Relaxed structures: R-3c AlF3(10-14) on I4/mmm CaO2(001)

2 cells of AlF3(10-14) on 6 of CaO2(001), with [1-210] along [110]; the film is strained by +0.3% and −3.5% in the plane and +1.0% along its normal. The learned potential PET-MAD placed the film on the substrate, for up to three pairs of terminations. DFT then relaxed up to 6 Å on each side of the interface, with the rest of the substrate held and the rest of the film rigid, and the same atoms of each slab alone.

The strained slab of R-3c AlF3(10-14) alone (32 Al and 96 F atoms), relaxed in r2SCAN+rVV10:
128
Lattice="3.2731 3.2731 0 -9.8194 9.8194 0 0 0 33.6" pbc="T T F"
F 1.851 3.109 6.682
F -2.402 3.761 6.679
F -3.06 8.017 6.686
F -7.313 8.673 6.683
F -1.328 1.931 8.012
Al -2.87 2.878 7.993
Al 2.736 3.575 7.994
F -6.235 6.84 8.019
F -1.228 6.94 8.016
Al -7.777 7.789 7.996
Al -2.177 8.481 8
F -6.133 11.853 8.015
F 0.859 1.055 8.847
F -0.353 4.757 8.845
F -4.054 5.968 8.844
F -5.259 9.668 8.847
F 1.958 3.195 9.529
F -2.491 3.659 9.525
F -2.961 8.109 9.534
F -7.399 8.564 9.533
Al 1.288 1.833 10.443
Al -1.129 4.327 10.443
Al -3.624 6.741 10.442
Al -6.038 9.239 10.443
F -0.299 2.713 10.455
F -2.01 5.913 10.454
F -5.208 7.627 10.453
F -6.917 10.825 10.453
F 0.203 5.005 11.405
F -4.297 5.405 11.405
F -4.704 9.913 11.406
F -9.208 10.316 11.403
F 1.726 2.658 11.995
F -1.946 3.888 11.999
F -3.182 7.565 11.992
F -6.857 8.796 11.995
F -1.056 1.682 12.954
Al 3.076 3.358 12.954
Al 0.62 5.811 12.955
F -5.966 6.592 12.954
F -0.973 6.672 12.96
Al -1.834 8.268 12.954
Al -4.289 10.721 12.955
F -5.882 11.581 12.96
F -0.066 4.488 13.944
F -3.791 5.683 13.948
F -4.976 9.397 13.944
F -8.7 10.592 13.948
F 2.227 2.937 14.48
F -2.23 3.384 14.482
F -2.683 7.847 14.48
F -7.14 8.293 14.482
Al 1.54 1.619 15.475
F -0.053 2.479 15.479
Al -0.914 4.075 15.474
F -1.774 5.672 15.474
Al -3.37 6.529 15.475
F -4.963 7.389 15.479
Al -5.824 8.985 15.474
F -6.683 10.582 15.474
F 0.402 4.763 16.468
F -4.056 5.205 16.464
F -4.508 9.673 16.468
F -8.966 10.114 16.464
F 1.963 2.464 17.002
F -1.764 3.655 16.999
F -2.947 7.374 17.002
F -6.673 8.564 16.999
F -0.854 1.48 17.994
Al 0.823 5.609 17.995
F -5.764 6.39 17.994
F -0.77 6.469 17.999
Al -1.632 8.065 17.993
Al -4.087 10.519 17.995
F -5.68 11.379 17.999
Al -6.541 12.975 17.993
F 0.136 4.285 18.984
F -3.588 5.481 18.988
F -4.773 9.195 18.984
F -8.498 10.39 18.988
F 2.429 2.735 19.519
F -2.028 3.182 19.521
F -2.481 7.645 19.519
F -6.937 8.091 19.521
F 0.149 2.277 20.519
Al -0.712 3.873 20.513
F -1.571 5.47 20.513
Al -3.168 6.326 20.515
F -4.761 7.186 20.519
Al -5.622 8.783 20.513
F -6.481 10.38 20.513
Al -8.077 11.236 20.515
F 0.639 4.576 21.471
F -3.864 4.978 21.488
F -4.271 9.486 21.471
F -8.773 9.887 21.488
F 2.156 2.221 22.075
F -1.521 3.463 22.069
F -2.753 7.13 22.075
F -6.431 8.372 22.069
F -0.608 1.241 23.013
Al 1.074 5.392 23.025
F -5.518 6.151 23.013
F -0.538 6.224 23.018
Al -1.416 7.813 23.038
Al -3.835 10.302 23.025
F -5.448 11.133 23.018
Al -6.325 12.723 23.038
F 0.411 4.026 23.939
F -4.499 8.935 23.939
F -3.342 5.19 23.993
F -8.252 10.099 23.993
F -1.78 2.893 24.617
F -2.197 7.393 24.635
F -6.69 7.803 24.617
F -7.107 12.303 24.635
F 0.39 2.005 25.424
F -1.334 5.178 25.437
F -4.52 6.914 25.424
F -6.243 10.088 25.437
Al -0.384 3.641 25.472
Al -2.945 6.022 25.511
Al -5.294 8.55 25.472
Al -7.855 10.931 25.511
F 0.457 4.079 26.822
F -4.453 8.989 26.822
F -3.28 5.389 26.991
F -8.19 10.299 26.991
